Relaxed structures from a DFT study of an adlayer of vtms on Al-terminated θ-CuAl2(001)

They can include metastable forms and reference structures, such as a clean host or a free molecule. Learned potentials proposed many of the starting structures, and made any amorphous part.

A slab (Al80C40Cu30H96Si8), relaxed in rev-vdW-DF2 with the first 60 atoms held:
254
Lattice="13.5152 0 0 0 13.5152 0 0 0 27.5" pbc="T T F"
Al 2.275 0.068 6
Al 5.474 0.428 6
Al 13.447 2.275 6
Al 3.131 2.635 6
Al 7.681 2.771 6
Al 10.88 3.131 6
Al 5.338 4.978 6
Al 8.537 5.338 6
Al 13.087 5.474 6
Al 2.771 5.834 6
Al 10.744 7.681 6
Al 0.428 8.041 6
Al 4.978 8.177 6
Al 8.177 8.537 6
Al 2.635 10.384 6
Al 5.834 10.744 6
Al 10.384 10.88 6
Al 0.068 11.24 6
Al 8.041 13.087 6
Al 11.24 13.447 6
Cu 0 0 7.218
Cu 9.461 1.352 7.218
Cu 5.406 2.703 7.218
Cu 1.352 4.055 7.218
Cu 10.812 5.406 7.218
Cu 6.758 6.758 7.218
Cu 2.703 8.109 7.218
Cu 12.164 9.461 7.218
Cu 8.109 10.812 7.218
Cu 4.055 12.164 7.218
Al 3.987 0.924 8.435
Al 7.186 1.284 8.435
Al 11.736 1.419 8.435
Al 1.419 1.779 8.435
Al 9.393 3.627 8.435
Al 12.591 3.987 8.435
Al 3.627 4.122 8.435
Al 6.826 4.482 8.435
Al 1.284 6.33 8.435
Al 4.482 6.69 8.435
Al 9.033 6.826 8.435
Al 12.232 7.186 8.435
Al 6.69 9.033 8.435
Al 9.889 9.393 8.435
Al 0.924 9.529 8.435
Al 4.122 9.889 8.435
Al 12.096 11.736 8.435
Al 1.779 12.096 8.435
Al 6.33 12.232 8.435
Al 9.529 12.591 8.435
Cu 0 0 9.653
Cu 9.461 1.352 9.653
Cu 5.406 2.703 9.653
Cu 1.352 4.055 9.653
Cu 10.812 5.406 9.653
Cu 6.758 6.758 9.653
Cu 2.703 8.109 9.653
Cu 12.164 9.461 9.653
Cu 8.109 10.812 9.653
Cu 4.055 12.164 9.653
Al 8.225 8.514 10.718
Al 2.514 10.417 10.688
Al 2.296 0.068 10.797
Al 13.452 2.275 10.783
Al 3.155 2.606 10.751
Al 7.712 2.82 10.751
Al 10.95 3.137 10.768
Al 5.327 4.983 10.82
Al 8.57 5.403 10.843
Al 13.089 5.474 10.823
Al 2.847 5.81 10.765
Al 10.721 7.683 10.791
Al 4.995 8.236 10.761
Al 10.395 10.873 10.844
Al 11.262 13.407 10.819
Al 5.507 0.409 10.861
Al 0.444 8.12 10.891
Al 5.855 10.856 10.883
Al 13.49 11.259 10.87
Al 8.03 13.115 10.898
Cu 9.561 1.337 12.06
Cu 1.33 4.037 12.072
Cu 6.748 6.755 12.099
Cu 2.726 8.114 12.068
Cu 8.087 10.855 12.137
Cu 5.378 2.579 12.16
Cu 12.163 9.533 12.241
Cu 4.094 12.239 12.152
Cu 0.006 13.481 12.152
Cu 10.858 5.37 12.254
Al 1.695 1.736 12.833
Al 1.3 6.326 12.896
Al 12.322 7.187 12.929
Al 6.609 9.069 12.862
Al 9.723 9.136 12.917
Al 4.073 9.925 12.916
Al 1.793 11.854 12.943
Al 11.902 1.667 12.952
Al 9.349 3.572 12.987
Al 3.646 4.145 12.958
Al 6.838 4.358 12.969
Al 9.792 12.483 12.96
Al 7.33 1.442 13.18
Al 4.536 6.943 13.244
Al 4.263 0.754 13.542
Al 0.962 9.359 13.454
Al 6.29 12.061 13.534
Al 12.897 4.189 13.586
Al 8.69 6.157 13.575
Al 12.696 11.636 13.743
C 5.394 9.613 14.61
C 2.403 1.458 14.734
C 0.335 6.913 14.69
H 10.661 7.666 14.678
C 9.691 8.198 14.703
C 7.028 0.039 14.818
C 3.648 5.002 14.795
H 10.751 0.214 14.895
H 1.656 0.669 14.926
C 12.498 2.333 14.888
C 10.47 12.664 14.866
H 8.932 1 14.959
H 13.366 1.673 15.026
H 2.596 5.289 14.979
H 12.786 7.042 14.994
H 4.552 9.022 15.017
H 6.235 8.962 14.956
H 8.352 10.65 15.033
C 7.872 1.254 15.085
H 1.989 2.409 15.128
H 5.637 5.847 15.053
C 4.586 6.204 15.1
H 2.21 7.906 15.069
C 1.13 8.136 15.118
H 7.579 12.65 15.136
H 9.896 2.912 15.214
H 0.562 5.963 15.214
H 7.608 7.649 15.248
C 5.55 11.025 15.192
H 6.07 0.081 15.349
H 11.631 1.806 15.323
C 8.625 7.219 15.284
H 4.552 11.482 15.321
C 3.739 1.055 15.442
H 5.773 3.316 15.401
H 10.808 5.735 15.409
H 9.886 9.066 15.356
C 12.68 3.735 15.53
H 3.822 4.144 15.476
H 11.664 4.152 15.531
H 11.245 10.771 15.495
C 11.601 11.816 15.488
H 9.543 12.593 15.467
H 4.312 1.984 15.622
H 2.337 10.654 15.593
H 9.095 4.447 15.658
H 11.877 8.96 15.856
H 0.764 11.414 15.864
C 9.355 3.445 16.018
C 8.224 10.453 16.109
H 8.155 9.366 16.232
H 6.549 4.594 16.344
C 1.509 10.743 16.314
C 6.282 3.531 16.353
C 10.919 6.095 16.44
Si 7.821 2.469 16.479
H 11.746 6.795 16.463
H 3.104 9.005 16.6
H 9.124 10.78 16.632
Si 0.725 9.082 16.703
H 1.086 13.033 16.669
H 10.058 3.552 16.848
C 12.384 9.074 16.819
Si 6.622 11.12 16.786
H 0.953 1.254 16.852
Si 4.377 6.822 16.885
Si 9.295 6.779 17.016
H 4.799 9.254 16.959
H 10.723 1.107 17.071
H 11.168 5.249 17.077
Si 3.312 0.453 17.221
H 12.497 1.227 17.176
H 5.57 3.369 17.173
H 2.217 5.578 17.242
H 0.382 6.525 17.223
C 3.943 8.616 17.174
H 1.911 11.213 17.209
H 7.742 13.301 17.22
H 6.01 0.02 17.318
C 1.438 0.369 17.257
H 2.005 3.085 17.304
H 11.995 9.963 17.314
Si 13.166 4.045 17.399
H 3.992 11.471 17.413
Si 11.687 12.341 17.368
C 11.623 0.686 17.542
H 6.801 7.054 17.501
H 12.108 8.239 17.469
C 6.814 12.831 17.551
C 3.184 5.678 17.738
H 9.98 9.121 17.721
H 3.646 4.681 17.769
H 7.979 4.739 17.904
C 1.218 3.236 18.05
C 13.449 5.843 17.951
C 5.896 6.627 17.951
H 9.208 12.339 18.012
C 3.802 12.334 18.059
H 6.085 5.575 18.185
C 9.54 8.237 18.184
H 3.726 8.741 18.243
H 6.478 9.015 18.244
H 1.094 0.224 18.29
C 8.079 1.995 18.301
H 3.848 2.728 18.293
C 8.655 5.509 18.272
H 12.525 6.301 18.322
H 8.879 1.254 18.44
H 10.957 3.055 18.418
C 6.403 10.096 18.373
H 0.467 11.557 18.358
C 10.14 11.912 18.388
C 3.986 1.665 18.514
H 1.006 2.287 18.544
C 1.21 8.662 18.507
H 11.538 0.879 18.622
H 1.829 7.772 18.64
H 9.985 10.846 18.593
H 6.865 12.733 18.646
H 5.058 1.486 18.681
C 11.874 3.558 18.737
H 9.546 5.008 18.677
H 8.597 8.521 18.669
C 12.952 11.731 18.663
H 2.957 12.07 18.718
H 4.667 12.48 18.715
H 7.175 1.606 18.785
H 8.379 2.903 18.844
H 1.619 3.909 18.818
H 0.619 5.789 18.808
H 3.016 5.992 18.78
H 5.721 7.147 18.906
H 1.748 9.516 18.945
H 5.49 10.321 18.939
H 10.225 7.895 18.98
H 7.265 10.414 18.988
H 8.157 6.02 19.105
H 0.288 8.512 19.09
H 12.582 10.816 19.149
H 11.589 4.462 19.296
H 10.342 12.393 19.361
H 12.965 12.516 19.438
H 3.475 1.46 19.47
H 12.369 2.883 19.452

A slab (Al80C40Cu30H96Si8), relaxed in rev-vdW-DF2 with the first 60 atoms held:
254
Lattice="13.5152 0 0 0 13.5152 0 0 0 27.5" pbc="T T F"
Al 2.275 0.068 6
Al 5.474 0.428 6
Al 13.447 2.275 6
Al 3.131 2.635 6
Al 7.681 2.771 6
Al 10.88 3.131 6
Al 5.338 4.978 6
Al 8.537 5.338 6
Al 13.087 5.474 6
Al 2.771 5.834 6
Al 10.744 7.681 6
Al 0.428 8.041 6
Al 4.978 8.177 6
Al 8.177 8.537 6
Al 2.635 10.384 6
Al 5.834 10.744 6
Al 10.384 10.88 6
Al 0.068 11.24 6
Al 8.041 13.087 6
Al 11.24 13.447 6
Cu 0 0 7.218
Cu 9.461 1.352 7.218
Cu 5.406 2.703 7.218
Cu 1.352 4.055 7.218
Cu 10.812 5.406 7.218
Cu 6.758 6.758 7.218
Cu 2.703 8.109 7.218
Cu 12.164 9.461 7.218
Cu 8.109 10.812 7.218
Cu 4.055 12.164 7.218
Al 3.987 0.924 8.435
Al 7.186 1.284 8.435
Al 11.736 1.419 8.435
Al 1.419 1.779 8.435
Al 9.393 3.627 8.435
Al 12.591 3.987 8.435
Al 3.627 4.122 8.435
Al 6.826 4.482 8.435
Al 1.284 6.33 8.435
Al 4.482 6.69 8.435
Al 9.033 6.826 8.435
Al 12.232 7.186 8.435
Al 6.69 9.033 8.435
Al 9.889 9.393 8.435
Al 0.924 9.529 8.435
Al 4.122 9.889 8.435
Al 12.096 11.736 8.435
Al 1.779 12.096 8.435
Al 6.33 12.232 8.435
Al 9.529 12.591 8.435
Cu 0 0 9.653
Cu 9.461 1.352 9.653
Cu 5.406 2.703 9.653
Cu 1.352 4.055 9.653
Cu 10.812 5.406 9.653
Cu 6.758 6.758 9.653
Cu 2.703 8.109 9.653
Cu 12.164 9.461 9.653
Cu 8.109 10.812 9.653
Cu 4.055 12.164 9.653
Al 3.148 2.572 10.735
Al 2.838 5.803 10.745
Al 2.541 10.403 10.694
Al 2.288 0.047 10.811
Al 13.447 2.275 10.778
Al 7.702 2.788 10.78
Al 10.948 3.138 10.767
Al 5.33 4.975 10.773
Al 8.549 5.383 10.812
Al 13.089 5.478 10.819
Al 10.714 7.69 10.797
Al 4.977 8.215 10.79
Al 8.216 8.515 10.776
Al 10.422 10.941 10.756
Al 0.021 11.269 10.831
Al 11.266 13.444 10.823
Al 5.505 0.4 10.856
Al 0.47 8.114 10.89
Al 5.84 10.84 10.878
Al 8.029 13.125 10.897
Cu 9.545 1.344 12.081
Cu 1.306 4.036 12.088
Cu 6.67 6.752 12.102
Cu 2.761 8.044 12.106
Cu 8.049 10.882 12.136
Cu 4.099 12.222 12.15
Cu 5.409 2.551 12.167
Cu 10.874 5.387 12.234
Cu 12.261 9.565 12.184
Cu 13.508 13.467 12.157
Al 1.667 1.742 12.822
Al 3.689 4.174 12.836
Al 9.862 9.378 12.827
Al 1.277 6.309 12.911
Al 12.323 7.212 12.915
Al 6.569 9.081 12.886
Al 4.031 9.913 12.945
Al 9.815 12.477 12.949
Al 11.896 1.674 12.956
Al 9.358 3.608 12.981
Al 6.845 4.397 12.968
Al 1.802 11.837 12.952
Al 7.355 1.49 13.286
Al 8.741 6.279 13.42
Al 4.542 6.868 13.436
Al 4.254 0.73 13.537
Al 1.002 9.336 13.474
Al 12.855 4.193 13.648
Al 6.278 12.056 13.581
Al 12.712 11.62 13.752
H 10.812 7.915 14.597
C 9.877 8.507 14.581
C 2.295 1.42 14.718
C 3.738 4.925 14.706
C 0.264 6.922 14.701
C 5.294 9.626 14.664
H 7.74 8.081 14.83
C 7.043 0.017 14.876
H 10.771 0.169 14.906
H 1.556 0.618 14.883
C 12.38 2.345 14.918
H 2.673 5.157 14.875
C 10.506 12.616 14.865
H 12.721 7.106 15
C 8.721 7.588 14.957
H 6.094 8.933 15.014
H 8.954 0.994 15.053
H 13.243 1.69 15.108
H 1.867 2.354 15.142
H 2.186 7.831 15.094
C 1.115 8.105 15.14
H 4.417 9.083 15.071
H 8.288 10.593 15.084
C 7.889 1.228 15.184
H 3.898 3.95 15.215
H 0.436 5.959 15.224
C 5.505 11.032 15.238
H 7.577 12.617 15.189
H 11.484 1.805 15.275
H 10.618 5.706 15.32
H 5.682 5.752 15.265
C 4.618 6.055 15.291
H 10.043 9.307 15.321
H 6.082 0.062 15.406
C 3.636 1.033 15.409
H 9.026 4.071 15.376
H 4.524 11.527 15.365
H 9.566 12.527 15.441
H 4.187 1.978 15.537
H 5.872 3.541 15.543
H 11.501 4.169 15.502
H 11.299 10.734 15.513
C 11.64 11.781 15.507
C 12.511 3.739 15.591
H 2.471 10.515 15.708
H 11.911 8.978 15.919
H 0.917 11.339 15.855
H 10.068 2.824 16.117
C 8.196 10.458 16.173
C 9.189 3.462 16.279
C 10.648 6.124 16.335
H 7.33 5.215 16.402
H 11.462 6.845 16.379
H 8.228 9.383 16.365
C 1.607 10.661 16.377
Si 7.741 2.367 16.642
C 6.063 3.153 16.554
H 1.669 5.721 16.64
H 9.076 10.891 16.65
H 0.986 13.065 16.619
Si 9.042 6.964 16.687
H 3.251 8.801 16.707
H 5.339 2.363 16.762
Si 0.757 9.029 16.751
Si 6.568 11.078 16.834
H 0.878 1.289 16.868
C 12.415 9.043 16.885
H 10.864 5.332 17.043
H 4.972 8.674 17.011
H 12.386 1.206 17.113
H 9.409 4.129 17.108
H 2.755 4.404 17.093
Si 4.069 6.439 17.088
C 1.351 0.379 17.235
Si 3.219 0.489 17.214
H 10.62 0.975 17.16
C 7.597 5.931 17.181
H 5.894 3.946 17.285
C 2.499 5.453 17.299
H 6.762 6.638 17.275
C 3.997 8.287 17.317
H 1.972 11.157 17.274
H 7.723 13.225 17.318
H 13.461 6.496 17.356
H 12.025 9.908 17.423
Si 11.71 12.285 17.392
H 5.99 13.501 17.397
Si 12.767 4.014 17.53
H 12.137 8.174 17.489
H 4.008 11.552 17.505
C 11.581 0.625 17.565
C 6.776 12.775 17.63
H 1.547 2.931 17.896
H 10.067 8.9 17.949
H 7.697 5.404 18.14
C 13.048 5.809 18.097
H 9.25 12.293 18.101
C 3.759 12.422 18.122
H 3.635 2.832 18.222
C 9.368 8.088 18.166
H 1.016 0.209 18.265
H 2.152 5.5 18.336
H 6.422 8.944 18.286
C 0.614 3.078 18.44
H 3.852 8.569 18.366
C 6.314 10.028 18.404
H 0.509 11.525 18.36
C 10.18 11.818 18.425
C 3.761 1.779 18.503
C 7.984 1.932 18.478
H 10.689 2.749 18.477
H 12.11 6.239 18.473
C 1.247 8.542 18.535
H 11.575 0.837 18.645
H 1.791 7.601 18.648
H 8.462 8.51 18.613
H 9.998 10.747 18.572
H 8.83 1.261 18.687
C 11.291 3.63 18.697
C 4.921 5.928 18.726
C 12.998 11.703 18.68
H 6.811 12.663 18.724
H 4.813 1.635 18.79
H 0.26 2.107 18.803
H 10.611 4.486 18.822
H 5.238 4.881 18.815
H 2.907 12.14 18.763
H 4.598 12.625 18.796
H 7.09 1.503 18.946
H 0.229 5.787 18.945
H 9.843 7.443 18.929
H 5.374 10.228 18.933
H 8.196 2.891 18.982
H 5.753 6.571 19.038
H 1.863 9.341 18.975
H 0.325 8.463 19.131
H 7.141 10.366 19.055
H 12.638 10.796 19.188
H 0.844 3.692 19.325
H 3.153 1.6 19.406
H 10.419 12.237 19.419
H 13.021 12.501 19.44
H 4.113 6.077 19.465
H 11.765 3.467 19.681

A slab (Al80C40Cu30H96Si8), relaxed in rev-vdW-DF2 with the first 60 atoms held:
254
Lattice="13.5152 0 0 0 13.5152 0 0 0 27.5" pbc="T T F"
Al 2.275 0.068 6
Al 5.474 0.428 6
Al 13.447 2.275 6
Al 3.131 2.635 6
Al 7.681 2.771 6
Al 10.88 3.131 6
Al 5.338 4.978 6
Al 8.537 5.338 6
Al 13.087 5.474 6
Al 2.771 5.834 6
Al 10.744 7.681 6
Al 0.428 8.041 6
Al 4.978 8.177 6
Al 8.177 8.537 6
Al 2.635 10.384 6
Al 5.834 10.744 6
Al 10.384 10.88 6
Al 0.068 11.24 6
Al 8.041 13.087 6
Al 11.24 13.447 6
Cu 0 0 7.218
Cu 9.461 1.352 7.218
Cu 5.406 2.703 7.218
Cu 1.352 4.055 7.218
Cu 10.812 5.406 7.218
Cu 6.758 6.758 7.218
Cu 2.703 8.109 7.218
Cu 12.164 9.461 7.218
Cu 8.109 10.812 7.218
Cu 4.055 12.164 7.218
Al 3.987 0.924 8.435
Al 7.186 1.284 8.435
Al 11.736 1.419 8.435
Al 1.419 1.779 8.435
Al 9.393 3.627 8.435
Al 12.591 3.987 8.435
Al 3.627 4.122 8.435
Al 6.826 4.482 8.435
Al 1.284 6.33 8.435
Al 4.482 6.69 8.435
Al 9.033 6.826 8.435
Al 12.232 7.186 8.435
Al 6.69 9.033 8.435
Al 9.889 9.393 8.435
Al 0.924 9.529 8.435
Al 4.122 9.889 8.435
Al 12.096 11.736 8.435
Al 1.779 12.096 8.435
Al 6.33 12.232 8.435
Al 9.529 12.591 8.435
Cu 0 0 9.653
Cu 9.461 1.352 9.653
Cu 5.406 2.703 9.653
Cu 1.352 4.055 9.653
Cu 10.812 5.406 9.653
Cu 6.758 6.758 9.653
Cu 2.703 8.109 9.653
Cu 12.164 9.461 9.653
Cu 8.109 10.812 9.653
Cu 4.055 12.164 9.653
Al 3.148 2.573 10.736
Al 2.838 5.804 10.746
Al 2.542 10.403 10.694
Al 2.289 0.048 10.811
Al 13.448 2.276 10.778
Al 7.702 2.789 10.779
Al 10.948 3.138 10.767
Al 5.329 4.975 10.772
Al 8.549 5.383 10.813
Al 13.089 5.479 10.819
Al 10.714 7.691 10.797
Al 4.978 8.216 10.791
Al 8.216 8.516 10.776
Al 10.422 10.941 10.756
Al 0.021 11.27 10.832
Al 11.267 13.445 10.823
Al 5.505 0.4 10.856
Al 0.47 8.114 10.891
Al 5.84 10.841 10.878
Al 8.029 13.125 10.897
Cu 9.546 1.345 12.081
Cu 1.305 4.037 12.089
Cu 6.669 6.753 12.102
Cu 2.762 8.045 12.107
Cu 8.049 10.883 12.136
Cu 5.409 2.551 12.167
Cu 10.874 5.388 12.235
Cu 12.261 9.566 12.185
Cu 4.1 12.223 12.15
Cu 13.508 13.468 12.158
Al 1.667 1.743 12.822
Al 3.689 4.175 12.835
Al 9.861 9.378 12.828
Al 1.277 6.311 12.912
Al 12.322 7.214 12.916
Al 6.57 9.082 12.887
Al 4.032 9.914 12.946
Al 9.815 12.477 12.949
Al 11.898 1.676 12.957
Al 9.357 3.609 12.98
Al 6.844 4.398 12.968
Al 1.803 11.839 12.953
Al 7.356 1.491 13.285
Al 8.741 6.28 13.422
Al 4.543 6.869 13.439
Al 4.253 0.731 13.538
Al 1.003 9.338 13.474
Al 6.279 12.058 13.582
Al 12.856 4.194 13.651
Al 12.713 11.621 13.753
H 10.812 7.915 14.597
C 9.877 8.508 14.582
C 2.296 1.423 14.719
C 3.738 4.924 14.705
C 0.265 6.926 14.702
C 5.293 9.628 14.667
H 7.74 8.082 14.832
C 7.044 0.018 14.877
H 10.771 0.171 14.906
H 1.555 0.623 14.885
C 12.383 2.349 14.92
H 2.673 5.157 14.875
C 10.507 12.618 14.865
H 12.722 7.111 15.001
C 8.721 7.588 14.959
H 6.094 8.936 15.015
H 8.955 0.996 15.052
H 13.246 1.695 15.109
H 1.87 2.359 15.141
H 2.188 7.833 15.095
C 1.118 8.108 15.141
H 4.417 9.085 15.076
H 8.291 10.596 15.086
C 7.89 1.23 15.184
H 3.897 3.948 15.212
H 0.435 5.962 15.226
C 5.505 11.035 15.24
H 7.579 12.618 15.19
H 11.487 1.807 15.276
H 5.683 5.75 15.266
H 10.62 5.71 15.324
C 4.619 6.052 15.293
H 10.045 9.307 15.322
H 6.084 0.065 15.407
C 3.636 1.035 15.41
H 9.02 4.08 15.373
H 4.525 11.53 15.367
H 9.566 12.528 15.442
H 4.189 1.979 15.538
H 5.871 3.539 15.535
H 11.503 4.172 15.505
H 11.301 10.737 15.516
C 11.641 11.784 15.509
C 12.512 3.742 15.595
H 2.478 10.517 15.712
H 11.915 8.982 15.921
H 0.924 11.343 15.855
H 10.067 2.834 16.108
C 8.197 10.46 16.175
C 9.187 3.469 16.274
C 10.65 6.128 16.339
H 7.323 5.224 16.418
H 11.464 6.85 16.382
H 8.226 9.384 16.365
C 1.612 10.665 16.379
C 6.063 3.157 16.548
Si 7.742 2.371 16.639
H 1.665 5.728 16.638
H 0.984 13.074 16.62
Si 9.044 6.969 16.691
H 3.259 8.8 16.716
H 9.078 10.89 16.654
H 5.339 2.368 16.762
Si 0.761 9.033 16.752
Si 6.569 11.081 16.836
H 0.879 1.298 16.873
C 12.419 9.048 16.887
H 10.866 5.337 17.046
H 4.98 8.664 17.016
H 12.385 1.211 17.114
H 9.409 4.136 17.103
H 2.744 4.403 17.085
Si 4.069 6.433 17.09
C 1.351 0.385 17.237
Si 3.219 0.494 17.216
H 10.619 0.98 17.159
C 7.598 5.941 17.194
H 5.894 3.954 17.275
C 2.494 5.453 17.296
H 6.767 6.651 17.292
C 4.004 8.281 17.324
H 1.976 11.16 17.277
H 7.723 13.228 17.32
H 13.457 6.499 17.359
H 12.031 9.914 17.423
Si 11.711 12.29 17.392
H 5.989 13.503 17.397
Si 12.764 4.016 17.536
H 12.141 8.18 17.491
H 4.01 11.558 17.511
C 11.58 0.63 17.565
C 6.775 12.778 17.632
H 1.544 2.935 17.92
H 10.071 8.908 17.948
C 13.048 5.812 18.102
H 9.25 12.296 18.1
C 3.759 12.428 18.126
H 3.634 2.838 18.219
H 7.703 5.415 18.154
C 9.373 8.095 18.167
H 1.017 0.215 18.267
H 2.147 5.498 18.333
H 6.426 8.948 18.29
H 3.862 8.561 18.373
C 6.316 10.032 18.407
H 0.509 11.529 18.359
C 10.181 11.823 18.426
C 3.761 1.786 18.502
C 7.982 1.939 18.476
H 10.682 2.755 18.476
C 0.606 3.079 18.454
H 12.111 6.24 18.48
C 1.252 8.546 18.535
H 11.573 0.842 18.645
H 1.793 7.603 18.648
H 8.467 8.518 18.616
H 10 10.751 18.575
H 8.827 1.268 18.688
C 11.284 3.635 18.698
C 4.915 5.914 18.729
C 13 11.708 18.68
H 6.809 12.667 18.726
H 4.814 1.643 18.788
H 0.25 2.107 18.812
H 10.605 4.492 18.821
H 5.232 4.866 18.815
H 2.906 12.146 18.767
H 4.596 12.634 18.801
H 7.087 1.51 18.943
H 0.232 5.79 18.948
H 9.85 7.453 18.93
H 5.374 10.231 18.935
H 8.193 2.898 18.98
H 5.746 6.555 19.046
H 1.87 9.342 18.975
H 0.33 8.469 19.132
H 7.14 10.373 19.058
H 12.639 10.802 19.189
H 0.824 3.692 19.343
H 3.155 1.607 19.406
H 10.419 12.245 19.419
H 13.024 12.506 19.441
H 4.105 6.059 19.466
H 11.755 3.472 19.683
